Relaxed point defects in CdZn2Sn3N6 (P31m)

Each is one defect in a periodic cell, named by the atoms that it adds and removes. Nearby atoms may have rearranged, and its site needn't be the most stable one. Unless it was free, the lattice is the bulk crystal's, which may come from another functional.

One interstitial N atom (Cd6N37Sn18Zn12, charge -2, atomic moments summing to 0.8 μB), loosely relaxed in r2SCAN+rVV10:
73
Lattice="0 -9.7533 0 -8.4466 -4.8767 0 0 0 -11.0254" pbc="T T T"
Sn -1.889 -6.508 -11
Sn -4.689 -4.888 -10.999
N -6.652 -11.528 -9.835
N -3.796 -6.579 -9.76
N -3.653 -9.779 -9.745
N -6.631 -8.059 -9.747
N -0.959 -1.672 -9.708
N -1.186 -8.021 -9.632
N -6.35 -5.034 -9.631
N -0.798 -4.826 -9.63
N -3.773 -3.113 -9.634
Cd -8.322 -14.419 -8.569
Zn -5.711 -13.014 -8.638
Zn -8.414 -11.455 -8.639
Cd -5.637 -9.776 -8.592
Zn -2.899 -8.133 -8.588
Zn -5.59 -6.578 -8.589
Zn -0.024 -3.198 -8.559
Zn -2.753 -1.622 -8.562
Cd -2.763 -4.798 -8.5
N -2.919 -8.183 -6.688
N -5.632 -6.615 -6.688
N -0.031 -6.568 -6.67
N -5.679 -3.307 -6.669
N -0.048 -3.276 -6.619
N -2.818 -1.676 -6.621
N -5.639 -9.762 -6.526
N -0.014 -0.024 -6.46
N -2.833 -4.903 -6.405
Sn -7.563 -9.801 -5.65
Sn -1.911 -6.616 -5.676
Sn -4.778 -4.959 -5.68
Sn -4.709 -11.448 -5.649
Sn -1.94 -9.764 -5.623
Sn -4.715 -8.16 -5.559
Sn -7.488 -6.561 -5.618
Sn -1.881 -3.251 -5.503
Sn -7.517 -13.014 -5.429
N -6.521 -11.292 -4.477
N -1.174 -8.108 -4.368
N -6.426 -5.068 -4.363
N -3.68 -9.782 -4.229
N -6.628 -8.077 -4.23
N -3.82 -6.622 -4.225
N -0.826 -4.872 -4.194
N -3.8 -3.155 -4.199
N -0.999 -1.738 -4.182
Zn -2.845 -11.353 -3.068
Zn -2.831 -8.152 -3.104
Zn -8.409 -8.141 -3.066
Zn -5.641 -6.529 -3.102
Zn -5.466 -3.389 -3.056
Cd -5.674 -9.829 -3.016
Zn -0.188 -6.417 -3.05
Cd -2.854 -4.945 -2.988
Cd -0.044 -0.075 -3.02
N -7.373 -12.771 -2.849
N -2.754 -11.299 -1.112
N -2.793 -8.101 -1.149
N -8.408 -8.036 -1.11
N -5.622 -6.466 -1.147
N -0.157 -6.255 -1.064
N -5.335 -3.264 -1.07
N -8.397 -14.544 -0.854
N -5.64 -9.769 -0.917
N -2.791 -4.837 -0.869
Sn -7.362 -12.754 -0.7
Sn -4.666 -8.079 -0.145
Sn -1.823 -3.157 -0.083
Sn -4.594 -11.375 -0.009
Sn -7.552 -9.668 -0.007
Sn -1.861 -9.672 -0.01
Sn -7.447 -6.449 -0.007

One interstitial Cd atom (Cd7N36Sn18Zn12, charge +2), loosely relaxed in r2SCAN+rVV10:
73
Lattice="0 -9.7533 0 -8.4466 -4.8767 0 0 0 -11.0254" pbc="T T T"
Sn -7.472 -9.735 -10.981
N -6.591 -11.463 -9.761
N -3.586 -9.787 -9.771
N -6.625 -8.038 -9.787
N -0.963 -8.043 -9.758
N -3.796 -6.567 -9.831
N -6.431 -4.889 -9.8
N -3.784 -3.195 -9.838
N -0.934 -1.722 -9.793
N -0.836 -4.869 -9.737
Zn -5.607 -6.501 -8.681
Zn -5.586 -3.247 -8.687
Zn -8.446 -11.377 -8.598
Zn -2.775 -11.345 -8.619
Cd -5.537 -9.724 -8.565
Zn -2.786 -8.185 -8.629
Cd -8.426 -4.877 -8.598
Zn -0.015 -3.249 -8.597
Cd -2.802 -4.847 -8.532
N -5.636 -6.591 -6.753
N -5.585 -3.296 -6.767
N -2.808 -8.179 -6.707
N -0.019 -6.549 -6.663
N -0.032 -3.342 -6.666
N -2.777 -1.698 -6.686
N -5.65 -9.794 -6.486
N -8.428 -4.939 -6.518
N -2.819 -4.938 -6.448
Sn -7.437 -13.033 -5.762
Sn -4.761 -4.955 -5.761
Sn -4.646 -11.448 -5.671
Sn -4.654 -8.164 -5.668
Sn -7.496 -6.614 -5.731
Sn -7.551 -9.816 -5.602
Sn -1.898 -9.804 -5.649
Sn -1.874 -6.598 -5.59
Sn -1.865 -3.293 -5.545
N -6.493 -11.519 -4.392
N -3.654 -9.809 -4.29
N -1.082 -8.208 -4.329
N -6.622 -8.055 -4.282
N -3.818 -6.711 -4.294
N -6.393 -4.891 -4.316
N -3.758 -3.121 -4.264
N -0.951 -1.722 -4.275
N -0.896 -4.95 -4.246
Zn -5.65 -6.557 -3.174
Zn -5.586 -3.27 -3.176
Cd -8.207 -11.859 -3.055
Cd -5.582 -9.774 -3.075
Zn -2.828 -8.208 -3.135
Zn -8.217 -7.753 -3.108
Cd -8.395 -4.948 -3.09
Cd -3.345 -4.943 -3.087
Zn -2.817 -1.63 -3.13
Zn -0.904 -4.855 -2.252
N -5.638 -13.005 -1.21
N -2.795 -8.118 -1.185
N -5.634 -6.497 -1.217
N -0.013 -3.313 -1.197
N -2.794 -1.638 -1.183
N -8.428 -14.617 -0.978
N -5.634 -9.757 -0.968
N -0.035 -6.409 -1.037
N -2.694 -4.883 -1.045
Sn -4.658 -11.414 -0.154
Sn -1.908 -9.752 -0.157
Sn -4.661 -8.086 -0.176
Sn -7.469 -12.98 -0.058
Sn -7.475 -6.522 -0.1
Sn -4.705 -4.873 -0.139
Sn -1.893 -6.562 -0.003
Sn -1.873 -3.188 -0.043

One interstitial Sn atom (Cd6N36Sn19Zn12, charge +4), loosely relaxed in r2SCAN+rVV10:
73
Lattice="0 -9.7533 0 -8.4466 -4.8767 0 0 0 -11.0254" pbc="T T T"
Sn -1.879 -3.178 -11.011
N -6.611 -11.459 -9.788
N -3.593 -9.761 -9.777
N -6.623 -8.058 -9.788
N -0.958 -8.028 -9.78
N -3.787 -6.549 -9.837
N -6.438 -4.885 -9.779
N -0.831 -4.899 -9.802
N -3.784 -3.188 -9.813
N -0.915 -1.73 -9.763
Zn -5.606 -6.514 -8.69
Zn -5.586 -3.243 -8.685
Cd -8.441 -14.622 -8.589
Zn -8.44 -11.383 -8.61
Zn -2.79 -11.33 -8.643
Cd -5.551 -9.752 -8.563
Zn -2.768 -8.184 -8.639
Zn -8.438 -8.133 -8.612
Cd -2.79 -4.876 -8.535
N -5.634 -6.603 -6.762
N -2.791 -8.189 -6.701
N -0.016 -6.542 -6.652
N -5.576 -3.279 -6.748
N -0.047 -3.33 -6.67
N -2.78 -1.674 -6.715
N -5.644 -9.84 -6.457
N -8.441 -4.918 -6.493
N -2.802 -4.913 -6.434
Sn -7.42 -13.034 -5.781
Sn -4.762 -4.965 -5.775
Sn -4.609 -11.46 -5.671
Sn -1.902 -9.816 -5.661
Sn -4.656 -8.172 -5.679
Sn -7.489 -6.601 -5.727
Sn -7.556 -9.776 -5.649
Sn -1.899 -6.598 -5.626
Sn -1.891 -3.236 -5.599
N -3.599 -9.82 -4.295
N -6.594 -8.095 -4.313
N -3.778 -6.735 -4.322
N -6.375 -4.93 -4.316
N -3.743 -3.108 -4.258
N -0.917 -1.765 -4.29
N -6.603 -11.582 -4.236
N -1.008 -8.139 -4.21
N -0.789 -5.106 -4.154
Sn -8.348 -11.646 -3.153
Zn -5.669 -6.587 -3.159
Cd -5.524 -9.768 -3.082
Zn -2.864 -8.221 -3.119
Zn -8.11 -7.725 -3.086
Cd -8.37 -4.97 -3.076
Cd -3.499 -4.983 -3.059
Zn -5.612 -3.298 -3.145
Zn -2.792 -1.652 -3.108
Zn -1.114 -4.569 -2.276
N -2.798 -8.114 -1.186
N -5.633 -6.509 -1.206
N -0.005 -6.475 -1.162
N -5.627 -3.278 -1.194
N -0.005 -3.304 -1.197
N -2.782 -1.646 -1.168
N -2.702 -4.864 -1.056
N -5.625 -9.768 -0.987
N -8.427 -4.875 -0.976
Sn -4.658 -11.424 -0.163
Sn -1.908 -9.747 -0.165
Sn -4.66 -8.101 -0.158
Sn -7.46 -13.007 -0.053
Sn -7.478 -6.522 -0.08
Sn -4.705 -4.888 -0.108
Sn -7.467 -9.744 -0.003
Sn -1.888 -6.554 -0.035

One interstitial Sn atom (Cd6N36Sn19Zn12, charge +2), loosely relaxed in r2SCAN+rVV10:
73
Lattice="0 -9.7533 0 -8.4466 -4.8767 0 0 0 -11.0254" pbc="T T T"
Sn -7.47 -9.723 -10.974
N -6.593 -11.468 -9.775
N -3.592 -9.776 -9.78
N -6.614 -8.033 -9.792
N -0.976 -8.027 -9.77
N -3.803 -6.532 -9.846
N -6.432 -4.87 -9.795
N -3.772 -3.171 -9.815
N -0.924 -1.74 -9.751
N -0.837 -4.867 -9.735
Zn -2.79 -8.178 -8.653
Zn -5.611 -6.492 -8.69
Zn -5.58 -3.233 -8.695
Cd -8.436 -14.614 -8.614
Zn -8.442 -11.381 -8.61
Zn -2.785 -11.336 -8.634
Cd -5.535 -9.723 -8.572
Zn -0.029 -3.258 -8.577
Cd -2.805 -4.852 -8.519
N -5.646 -6.594 -6.767
N -5.538 -3.3 -6.77
N -2.836 -8.173 -6.734
N -0.002 -6.57 -6.665
N -2.791 -1.664 -6.701
N -0.046 -3.357 -6.633
N -5.659 -9.809 -6.49
N 0 -0.067 -6.526
N -2.777 -4.926 -6.414
Sn -7.392 -13.063 -5.818
Sn -4.742 -4.982 -5.758
Sn -4.642 -11.441 -5.661
Sn -1.914 -9.779 -5.668
Sn -4.677 -8.163 -5.685
Sn -7.494 -6.609 -5.723
Sn -7.549 -9.823 -5.607
Sn -1.875 -6.624 -5.621
Sn -1.897 -3.224 -5.591
N -6.51 -11.527 -4.355
N -6.402 -4.882 -4.367
N -3.649 -9.826 -4.302
N -1.145 -8.2 -4.324
N -6.613 -8.069 -4.295
N -3.843 -6.705 -4.312
N -3.733 -3.124 -4.262
N -0.924 -1.771 -4.279
N -0.726 -5.252 -4.105
Zn -5.647 -6.561 -3.174
Zn -5.606 -3.308 -3.164
Sn -8.242 -11.907 -3.118
Cd -5.568 -9.781 -3.074
Zn -2.876 -8.22 -3.133
Zn -8.158 -7.744 -3.078
Cd -8.389 -4.966 -3.081
Cd -3.342 -4.962 -3.083
Zn -2.811 -1.64 -3.118
Zn -0.942 -4.762 -2.201
N -2.809 -8.094 -1.188
N -5.65 -6.48 -1.219
N -0.009 -3.289 -1.176
N -5.608 -3.249 -1.196
N -2.786 -1.624 -1.176
N -0.042 -6.38 -1.083
N -5.638 -9.748 -0.971
N 0 -9.748 -0.951
N -2.697 -4.856 -1.039
Sn -4.651 -11.401 -0.154
Sn -1.92 -9.726 -0.163
Sn -4.675 -8.069 -0.179
Sn -7.463 -12.977 -0.09
Sn -7.483 -6.504 -0.073
Sn -4.701 -4.866 -0.131
Sn -1.898 -6.538 -0.002
Sn -1.88 -3.165 -0.011

N in place of one Cd atom (Cd5N37Sn18Zn12, charge +1), loosely relaxed in r2SCAN+rVV10:
72
Lattice="0 -9.7533 0 -8.4466 -4.8767 0 0 0 -11.0254" pbc="T T T"
Sn -7.509 -13.004 -11.009
Sn -1.881 -9.761 -11.022
Sn -7.51 -6.512 -11.02
N -1.023 -7.962 -9.782
N -6.368 -4.872 -9.785
N -1.022 -1.779 -9.784
N -6.609 -11.452 -9.724
N -3.63 -9.761 -9.716
N -6.627 -8.034 -9.719
N -3.807 -6.605 -9.729
N -0.816 -4.881 -9.724
N -3.815 -3.152 -9.724
Zn -2.768 -8.122 -8.632
Zn -5.641 -6.459 -8.633
Zn -0.023 -6.533 -8.63
Cd -2.806 -4.87 -8.567
Zn -5.639 -3.289 -8.629
Zn -0.02 -3.217 -8.634
Zn -2.77 -1.628 -8.632
Cd -5.612 -9.736 -8.549
N -8.445 -4.886 -8.33
N -8.441 -4.888 -7.194
N -5.66 -13.013 -6.669
N -8.444 -11.404 -6.671
N -2.808 -11.369 -6.673
N -2.812 -8.158 -6.676
N -5.66 -6.511 -6.677
N 0 -3.237 -6.675
N -5.636 -9.757 -6.433
N -2.816 -4.881 -6.432
Sn -7.56 -9.756 -5.652
Sn -4.673 -11.423 -5.646
Sn -4.672 -8.088 -5.646
Sn -1.861 -6.566 -5.63
Sn -4.751 -4.891 -5.633
Sn -1.853 -3.204 -5.625
Sn -7.449 -12.896 -5.515
Sn -2.018 -9.762 -5.512
Sn -7.448 -6.625 -5.516
N -0.915 -8.187 -4.442
N -6.616 -4.887 -4.433
N -0.916 -1.59 -4.415
N -6.603 -11.453 -4.201
N -3.666 -9.75 -4.184
N -6.604 -8.046 -4.193
N -3.813 -6.619 -4.236
N -0.776 -4.887 -4.224
N -3.832 -3.124 -4.226
Cd -2.799 -4.862 -3.052
Cd -8.446 -14.62 -2.967
Zn -5.574 -12.866 -3.032
Zn -2.941 -11.353 -3.035
Zn -8.342 -11.252 -3.031
Cd -5.623 -9.733 -2.987
Zn -8.358 -8.219 -3.039
Zn -2.936 -8.138 -3.037
Zn -5.586 -6.597 -3.041
N -5.659 -12.997 -1.134
N -8.427 -11.397 -1.136
N -2.82 -11.367 -1.134
N -2.814 -8.156 -1.134
N -8.43 -8.128 -1.135
N -5.654 -6.516 -1.135
N -2.814 -4.882 -0.955
N -5.629 -9.756 -0.899
N -0.001 -0.005 -0.898
Sn -4.674 -11.42 -0.052
Sn -7.548 -9.76 -0.051
Sn -4.669 -8.09 -0.058
Sn -1.856 -6.542 -0.11
Sn -4.73 -4.877 -0.115
Sn -1.856 -3.218 -0.105

N in place of one Cd atom (Cd5N37Sn18Zn12, charge +3), loosely relaxed in r2SCAN+rVV10:
72
Lattice="0 -9.7533 0 -8.4466 -4.8767 0 0 0 -11.0254" pbc="T T T"
Sn -7.509 -13.006 -11.014
N -1.018 -7.932 -9.812
N -3.806 -6.604 -9.783
N -6.348 -4.85 -9.816
N -0.849 -4.702 -9.762
N -3.653 -3.096 -9.767
N -6.61 -11.443 -9.715
N -3.582 -9.762 -9.737
N -6.652 -7.985 -9.739
N -0.728 -1.253 -9.08
Zn -8.442 -11.52 -8.599
Cd -5.614 -9.733 -8.551
Zn -2.749 -8.108 -8.635
Zn -5.636 -6.431 -8.637
Cd -2.822 -4.902 -8.56
Zn -5.753 -3.32 -8.601
Zn -3.086 -11.363 -8.54
Zn -8.287 -8.348 -8.54
N -0.361 -0.631 -8.153
N -0.06 -0.116 -7.133
N -5.643 -12.99 -6.67
N -8.431 -11.38 -6.67
N -2.802 -8.151 -6.695
N -5.656 -6.494 -6.697
N -2.825 -11.374 -6.647
N -8.439 -8.13 -6.647
N -5.629 -9.748 -6.442
N -2.815 -4.883 -6.441
Sn -4.664 -8.071 -5.699
Sn -4.681 -11.403 -5.589
Sn -7.537 -9.755 -5.594
Sn -1.844 -6.56 -5.641
Sn -4.751 -4.87 -5.645
Sn -1.859 -3.218 -5.626
Sn -7.444 -12.893 -5.543
Sn -1.991 -9.76 -5.547
Sn -7.456 -6.603 -5.546
N -0.907 -8.209 -4.458
N -6.635 -4.897 -4.446
N -0.948 -1.645 -4.36
N -3.817 -6.634 -4.274
N -6.602 -11.447 -4.197
N -3.646 -9.789 -4.189
N -6.644 -8.053 -4.195
N -0.786 -4.901 -4.209
N -3.844 -3.144 -4.213
Zn -2.812 -11.357 -3.064
Zn -8.42 -8.12 -3.065
Zn -2.935 -8.141 -3.123
Zn -5.59 -6.583 -3.137
Cd -2.812 -4.887 -3.103
Cd -8.427 -14.586 -2.97
Zn -5.545 -12.834 -3.035
Zn -8.328 -11.218 -3.035
Cd -5.597 -9.692 -3.002
N -2.838 -8.113 -1.212
N -5.597 -6.512 -1.221
N -5.658 -12.997 -1.135
N -8.429 -11.396 -1.136
N -0.009 -3.205 -1.107
N -2.769 -1.614 -1.104
N -2.832 -4.912 -1.007
N -5.624 -9.743 -0.898
N -0.027 -0.056 -0.853
Sn -4.726 -4.889 -0.153
Sn -1.904 -3.305 -0.152
Sn -4.679 -11.423 -0.076
Sn -7.553 -9.762 -0.074
Sn -1.957 -9.65 -0.127
Sn -4.664 -8.073 -0.094
Sn -7.366 -6.523 -0.134
Sn -1.87 -6.544 -0.15

N in place of one Cd atom (Cd5N37Sn18Zn12, charge -1, atomic moments summing to 1.4 μB), loosely relaxed in r2SCAN+rVV10:
72
Lattice="0 -9.7533 0 -8.4466 -4.8767 0 0 0 -11.0254" pbc="T T T"
Sn -7.518 -13.015 -11.002
Sn -1.883 -9.762 -11.011
Sn -7.517 -6.51 -11.009
N -1.04 -7.96 -9.813
N -6.383 -4.881 -9.807
N -1.036 -1.795 -9.814
N -6.618 -11.46 -9.724
N -3.631 -9.766 -9.713
N -6.637 -8.035 -9.715
N -3.824 -6.609 -9.729
N -0.805 -4.891 -9.715
N -3.838 -3.15 -9.716
Cd -5.62 -9.741 -8.553
Zn -2.742 -8.134 -8.618
Zn -0.04 -6.565 -8.619
Zn -5.668 -6.446 -8.619
Cd -2.805 -4.869 -8.578
Zn -5.668 -3.313 -8.617
Zn -0.038 -3.197 -8.621
Zn -2.744 -1.627 -8.619
N -0.055 -9.758 -7.892
N -2.827 -8.145 -6.661
N -5.645 -6.517 -6.662
N -0.014 -6.52 -6.661
N -5.647 -3.266 -6.659
N -0.012 -3.262 -6.664
N -2.825 -1.635 -6.66
N -0.01 -0.013 -6.598
N -5.642 -9.762 -6.442
N -2.823 -4.883 -6.447
Sn -7.483 -12.95 -5.58
Sn -4.684 -11.426 -5.62
Sn -7.562 -9.765 -5.626
Sn -1.959 -9.765 -5.58
Sn -4.681 -8.099 -5.611
Sn -7.484 -6.58 -5.585
Sn -1.871 -6.554 -5.612
Sn -4.745 -4.893 -5.617
Sn -1.861 -3.216 -5.609
N -0.973 -8.079 -4.281
N -6.503 -4.886 -4.279
N -0.962 -1.677 -4.284
N -6.61 -11.462 -4.237
N -3.656 -9.753 -4.222
N -6.614 -8.043 -4.228
N -3.8 -6.597 -4.237
N -0.809 -4.884 -4.226
N -3.817 -3.146 -4.228
Zn -5.636 -12.975 -3.075
Zn -8.418 -11.359 -3.077
Zn -2.864 -11.365 -3.074
Zn -8.418 -8.147 -3.077
Zn -2.843 -8.142 -3.076
Zn -5.641 -6.524 -3.077
Cd -0.004 -9.751 -2.983
Cd -5.633 -9.746 -2.997
Cd -2.811 -4.868 -3.039
N -8.424 -11.399 -1.152
N -2.829 -8.163 -1.15
N -8.427 -8.135 -1.151
N -5.66 -6.524 -1.15
N -5.665 -12.997 -1.149
N -2.836 -11.364 -1.15
N -5.633 -9.757 -0.9
N -2.821 -4.883 -0.939
N -0.01 -0.011 -0.905
Sn -4.682 -11.431 -0.064
Sn -7.558 -9.766 -0.064
Sn -4.674 -8.086 -0.07
Sn -1.856 -6.553 -0.124
Sn -4.748 -4.881 -0.114
Sn -1.855 -3.211 -0.124

N in place of one Cd atom (Cd5N37Sn18Zn12, charge -3), loosely relaxed in r2SCAN+rVV10:
72
Lattice="0 -9.7533 0 -8.4466 -4.8767 0 0 0 -11.0254" pbc="T T T"
N -1.033 -8.022 -9.856
N -0.923 -5.019 -9.857
N -6.429 -4.907 -9.863
N -3.889 -3.311 -9.862
N -1.035 -1.791 -9.935
N -6.628 -11.485 -9.705
N -3.599 -9.792 -9.689
N -6.682 -8.019 -9.692
N -3.821 -6.616 -9.687
Zn -0.078 -6.555 -8.671
Zn -5.64 -3.342 -8.673
Cd -5.62 -9.737 -8.567
Zn -2.712 -8.082 -8.616
Zn -5.643 -6.38 -8.615
Cd -2.756 -4.768 -8.562
Zn -2.201 -10.829 -8.405
Zn -8.27 -7.328 -8.405
N -0.283 -0.496 -7.788
N -2.826 -8.137 -6.654
N -5.645 -6.512 -6.652
N -0.051 -6.475 -6.722
N -5.593 -3.28 -6.725
N -2.836 -11.362 -6.615
N -8.435 -8.13 -6.611
N -5.642 -9.763 -6.462
N -0.101 -0.167 -6.491
N -2.815 -4.865 -6.443
Sn -7.49 -12.96 -5.787
Sn -4.695 -11.429 -5.629
Sn -7.557 -9.771 -5.63
Sn -4.686 -8.106 -5.61
Sn -1.875 -6.541 -5.602
Sn -4.735 -4.889 -5.602
Sn -1.85 -3.188 -5.615
Sn -1.97 -9.734 -5.497
Sn -7.456 -6.568 -5.491
N -6.631 -11.497 -4.32
N -3.802 -6.588 -4.261
N -3.71 -9.754 -4.204
N -6.593 -8.094 -4.209
N -1.113 -8.029 -4.178
N -6.396 -4.984 -4.175
N -0.801 -4.932 -4.24
N -3.862 -3.162 -4.242
N -1.025 -1.781 -4.133
Cd -8.402 -14.55 -3.073
Zn -5.673 -13.009 -3.109
Zn -8.434 -11.414 -3.108
Zn -2.87 -8.11 -3.056
Zn -5.586 -6.541 -3.056
Cd -2.796 -4.85 -3.087
Zn -0.008 -3.299 -3.07
Zn -2.854 -1.653 -3.071
Cd -5.667 -9.809 -2.961
N -5.689 -12.976 -1.18
N -8.398 -11.407 -1.178
N -2.865 -11.392 -1.152
N -8.442 -8.171 -1.153
N -2.859 -8.164 -1.138
N -5.647 -6.556 -1.14
N -2.842 -4.918 -1.018
N -0.013 -0.014 -0.992
N -5.636 -9.755 -0.849
Sn -4.752 -4.863 -0.15
Sn -1.891 -9.783 -0.065
Sn -7.531 -6.524 -0.063
Sn -1.84 -6.544 -0.144
Sn -1.891 -3.265 -0.094
Sn -7.528 -13.031 -0.007
Sn -4.67 -11.442 -0.025
Sn -7.579 -9.758 -0.026
Sn -4.671 -8.082 -0.017

N in place of one Cd atom (Cd5N37Sn18Zn12, charge +2, atomic moments summing to 0.7 μB), loosely relaxed in r2SCAN+rVV10:
72
Lattice="0 -9.7533 0 -8.4466 -4.8767 0 0 0 -11.0254" pbc="T T T"
Sn -7.494 -12.988 -11.01
N -6.642 -7.973 -9.755
N -1.014 -7.898 -9.832
N -3.796 -6.589 -9.799
N -6.332 -4.845 -9.826
N -0.83 -4.661 -9.756
N -3.648 -3.077 -9.755
N -6.601 -11.431 -9.717
N -3.577 -9.753 -9.73
N -0.669 -1.273 -8.921
Zn -8.445 -11.486 -8.607
Zn -8.34 -8.166 -8.55
Zn -2.726 -8.102 -8.632
Zn -5.623 -6.418 -8.639
Cd -2.796 -4.892 -8.564
Zn -5.714 -3.313 -8.613
Zn -3.002 -11.345 -8.537
Cd -5.621 -9.703 -8.549
N -0.445 -0.343 -8.135
N -0.045 -0.193 -6.936
N -5.65 -13.009 -6.681
N -2.814 -8.169 -6.695
N -5.634 -6.534 -6.705
N -0.004 -6.525 -6.677
N -0.005 -3.308 -6.632
N -2.843 -1.646 -6.629
N -5.638 -9.775 -6.441
N -2.83 -4.899 -6.442
Sn -4.667 -8.104 -5.675
Sn -7.497 -12.984 -5.622
Sn -4.691 -11.432 -5.583
Sn -7.551 -9.787 -5.593
Sn -1.97 -9.779 -5.573
Sn -7.475 -6.605 -5.627
Sn -1.864 -6.581 -5.634
Sn -4.771 -4.894 -5.648
Sn -1.866 -3.236 -5.619
N -0.932 -8.21 -4.429
N -6.633 -4.935 -4.443
N -3.812 -6.645 -4.269
N -0.983 -1.685 -4.315
N -6.625 -11.483 -4.237
N -3.651 -9.792 -4.198
N -6.647 -8.055 -4.218
N -0.804 -4.935 -4.21
N -3.869 -3.179 -4.214
Zn -5.624 -6.577 -3.163
Zn -5.585 -12.87 -3.06
Zn -2.786 -11.36 -3.073
Zn -8.346 -11.281 -3.06
Zn -2.904 -8.161 -3.127
Zn -8.433 -8.1 -3.095
Cd -2.824 -4.9 -3.105
Cd -8.426 -14.607 -2.985
Cd -5.618 -9.718 -3.015
N -2.817 -8.132 -1.207
N -5.593 -6.507 -1.233
N -5.645 -12.975 -1.145
N -8.412 -11.377 -1.144
N 0 -3.188 -1.122
N -2.755 -1.604 -1.102
N -2.824 -4.894 -1.003
N -5.62 -9.739 -0.903
N -0.015 -0.037 -0.853
Sn -1.86 -6.539 -0.18
Sn -4.726 -4.877 -0.171
Sn -4.659 -11.408 -0.072
Sn -7.549 -9.735 -0.072
Sn -1.928 -9.66 -0.079
Sn -4.649 -8.073 -0.108
Sn -7.364 -6.504 -0.129
Sn -1.885 -3.28 -0.147

N in place of one Cd atom (Cd5N37Sn18Zn12, charge -2, atomic moments summing to 0.7 μB), loosely relaxed in r2SCAN+rVV10:
72
Lattice="0 -9.7533 0 -8.4466 -4.8767 0 0 0 -11.0254" pbc="T T T"
N -1.041 -1.814 -9.915
N -1.028 -8.036 -9.834
N -0.906 -5.031 -9.833
N -6.441 -4.909 -9.841
N -3.906 -3.302 -9.837
N -6.627 -11.477 -9.701
N -3.597 -9.798 -9.695
N -6.681 -8.021 -9.697
N -3.827 -6.626 -9.703
Cd -5.608 -9.727 -8.57
Zn -2.723 -8.079 -8.62
Zn -0.058 -6.569 -8.643
Zn -5.636 -6.394 -8.62
Cd -2.75 -4.76 -8.57
Zn -5.66 -3.335 -8.646
Zn -8.285 -7.436 -8.45
Zn -2.284 -10.895 -8.448
N -0.301 -0.518 -7.788
N -2.834 -8.14 -6.655
N -5.649 -6.514 -6.654
N -0.027 -6.538 -6.687
N -5.662 -3.288 -6.689
N -2.84 -11.377 -6.628
N 0 -3.26 -6.625
N -5.642 -9.761 -6.458
N -0.093 -0.135 -6.513
N -2.821 -4.873 -6.449
Sn -7.509 -12.993 -5.645
Sn -4.709 -11.438 -5.639
Sn -7.56 -9.787 -5.642
Sn -4.688 -8.102 -5.609
Sn -1.871 -6.544 -5.618
Sn -4.742 -4.885 -5.619
Sn -1.86 -3.202 -5.605
Sn -1.978 -9.748 -5.527
Sn -7.469 -6.576 -5.521
N -6.613 -11.463 -4.291
N -0.971 -8.05 -4.27
N -6.484 -4.874 -4.262
N -0.804 -4.918 -4.252
N -3.852 -3.159 -4.252
N -3.678 -9.735 -4.2
N -6.591 -8.055 -4.209
N -3.804 -6.591 -4.243
N -1.011 -1.753 -4.178
Zn -5.651 -12.978 -3.09
Zn -8.417 -11.381 -3.091
Zn -2.857 -11.385 -3.071
Zn -8.437 -8.166 -3.073
Zn -2.86 -8.111 -3.076
Zn -5.597 -6.523 -3.078
Cd -2.799 -4.848 -3.072
Cd -8.445 -14.617 -3.026
Cd -5.651 -9.778 -2.962
N -5.682 -12.973 -1.17
N -8.398 -11.404 -1.17
N -2.855 -11.388 -1.152
N -8.436 -8.166 -1.155
N -2.832 -8.155 -1.157
N -5.652 -6.53 -1.159
N -2.839 -4.916 -1.001
N -0.01 -0.011 -0.96
N -5.629 -9.748 -0.853
Sn -1.89 -9.774 -0.054
Sn -4.662 -8.069 -0.053
Sn -7.523 -6.523 -0.055
Sn -1.83 -6.544 -0.126
Sn -4.753 -4.856 -0.132
Sn -1.884 -3.263 -0.105
Sn -7.521 -13.023 0
Sn -4.667 -11.436 -0.019
Sn -7.572 -9.758 -0.019

N in place of one Zn atom (Cd6N37Sn18Zn11, charge +1), loosely relaxed in r2SCAN+rVV10:
72
Lattice="0 -9.7533 0 -8.4466 -4.8767 0 0 0 -11.0254" pbc="T T T"
N -6.456 -11.461 -9.863
N -0.907 -4.741 -9.852
N -1.066 -8.161 -9.842
N -3.658 -9.754 -9.735
N -6.631 -8.02 -9.725
N -3.799 -6.6 -9.741
N -6.442 -4.881 -9.724
N -3.803 -3.174 -9.739
N -0.98 -1.69 -9.745
Zn -2.817 -11.375 -8.652
Cd -8.441 -14.578 -8.571
Zn -5.632 -12.974 -8.635
Cd -5.658 -9.77 -8.572
Zn -2.782 -8.134 -8.633
Zn -5.63 -6.5 -8.634
Cd -2.77 -4.885 -8.566
Zn -0.019 -3.27 -8.639
N 0 -6.508 -8.232
N -0.004 -6.514 -7.093
N -5.702 -12.985 -6.667
N -2.77 -8.09 -6.663
N -5.64 -6.507 -6.672
N 0 -3.319 -6.67
N -2.825 -1.63 -6.684
N -8.44 -14.615 -6.46
N -5.652 -9.748 -6.46
N -2.818 -4.897 -6.454
Sn -4.662 -8.092 -5.656
Sn -7.506 -6.554 -5.66
Sn -4.747 -4.864 -5.664
Sn -4.686 -11.415 -5.647
Sn -1.918 -9.76 -5.642
Sn -1.865 -3.221 -5.644
Sn -7.43 -13.105 -5.409
Sn -7.468 -9.629 -5.421
Sn -2.014 -6.527 -5.408
N -6.699 -11.384 -4.328
N -3.612 -9.732 -4.253
N -0.907 -8.027 -4.302
N -0.864 -4.986 -4.323
N -3.845 -3.141 -4.257
N -0.974 -1.745 -4.266
N -6.65 -8.013 -4.218
N -3.829 -6.609 -4.219
N -6.427 -4.876 -4.218
Zn -2.817 -11.363 -3.102
Zn -5.623 -6.49 -3.056
Cd -5.558 -9.761 -3.007
Zn -2.921 -8.169 -3.044
Zn -8.401 -7.969 -3.035
Zn 0 -6.492 -3.042
Cd -2.808 -4.787 -3.006
Zn -5.515 -3.353 -3.038
Cd -0.043 -0.031 -2.997
N -8.437 -8.144 -1.15
N -2.823 -8.123 -1.151
N -5.651 -3.27 -1.15
N -2.819 -1.63 -1.163
N -5.639 -6.509 -1.134
N -0.01 -6.511 -1.131
N -5.646 -9.729 -0.942
N -8.423 -4.889 -0.934
N -2.841 -4.899 -0.942
Sn -4.685 -11.416 -0.102
Sn -1.91 -9.749 -0.086
Sn -4.67 -8.096 -0.079
Sn -7.496 -6.549 -0.075
Sn -4.739 -4.879 -0.076
Sn -1.857 -3.229 -0.094
Sn -7.509 -12.958 -0.042
Sn -7.553 -9.786 -0.042
Sn -1.849 -6.534 -0.046
